Relaxed point defects in Sr3GaN3 (P63/m)

Each is one defect in a periodic cell, named by the atoms that it adds and removes. Nearby atoms may have rearranged, and its site needn't be the most stable one. Unless it was free, the lattice is the bulk crystal's, which may come from another functional.

One N vacancy (Ga12N35Sr36, net moment 0.5 μB), relaxed in r2SCAN:
83
Lattice="0 0 10.8167 11.3549 6.5558 0 -11.3549 6.5558 0" pbc="T T T"
Sr -1.544 1.721 1.352
N 0.843 2.635 1.352
Sr -4.731 4.194 1.352
Sr 2.989 4.199 1.352
Ga -0.012 4.354 1.352
N 5.697 4.539 1.352
N -6.522 5.901 1.352
N 1.119 5.901 1.352
N 8.687 5.939 1.352
Sr -8.915 7.028 1.352
Sr 6.218 7.02 1.352
Sr -1.357 7.104 1.352
Sr -5.374 8.394 1.352
Sr 2.141 8.411 1.352
N -2.951 9.208 1.352
N 4.554 9.199 1.352
Sr -0.796 10.771 1.352
Ga -3.765 10.928 1.352
Ga 3.716 10.916 1.352
N 1.833 11.094 1.352
N -1.882 2.04 4.013
Ga -3.785 2.19 4.026
N -4.575 3.925 4.034
Sr 1.352 6.077 4.043
N -1.103 7.177 4.042
Ga 3.785 2.189 4.06
Sr 0.819 2.362 4.055
N 2.987 3.922 4.068
Sr 5.413 4.679 4.053
Sr -6.217 6.091 4.055
Sr 8.917 6.077 4.069
N -8.671 7.187 4.063
N 6.477 7.188 4.05
N -5.673 8.573 4.054
N 1.896 8.566 4.06
Ga -0.002 8.743 4.053
Sr -2.989 8.888 4.055
Sr 4.578 8.89 4.062
N -0.808 10.47 4.064
Sr 1.619 11.246 4.062
Sr -2.163 4.707 4.166
Sr -1.63 1.866 6.76
N 0.782 2.645 6.76
Sr -4.628 4.197 6.76
Sr 2.983 4.222 6.76
Ga 0.003 4.378 6.76
Ga 7.573 4.374 6.76
N 5.676 4.549 6.76
N -1.909 4.554 6.76
N -6.473 5.924 6.76
N 1.087 5.936 6.76
N 8.672 5.941 6.76
Sr -8.924 7.033 6.76
Sr 6.219 7.03 6.76
Sr -1.34 7.062 6.76
Sr -5.412 8.429 6.76
Sr 2.153 8.427 6.76
N -2.982 9.199 6.76
N 4.582 9.198 6.76
Sr -0.806 10.772 6.76
Ga 3.772 10.929 6.76
N 1.878 11.1 6.76
Sr -2.163 4.707 9.355
N -1.882 2.04 9.508
Ga -3.785 2.19 9.495
Ga 3.785 2.189 9.461
Sr 0.819 2.362 9.466
N -4.575 3.925 9.487
N 2.987 3.922 9.453
Sr 5.413 4.679 9.468
Sr -6.217 6.091 9.466
Sr 1.352 6.077 9.478
Sr 8.917 6.077 9.452
N -8.671 7.187 9.458
N -1.103 7.177 9.479
N 6.477 7.188 9.471
N -5.673 8.573 9.467
N 1.896 8.566 9.461
Ga -0.002 8.743 9.468
Sr -2.989 8.888 9.466
Sr 4.578 8.89 9.459
N -0.808 10.47 9.456
Sr 1.619 11.246 9.459
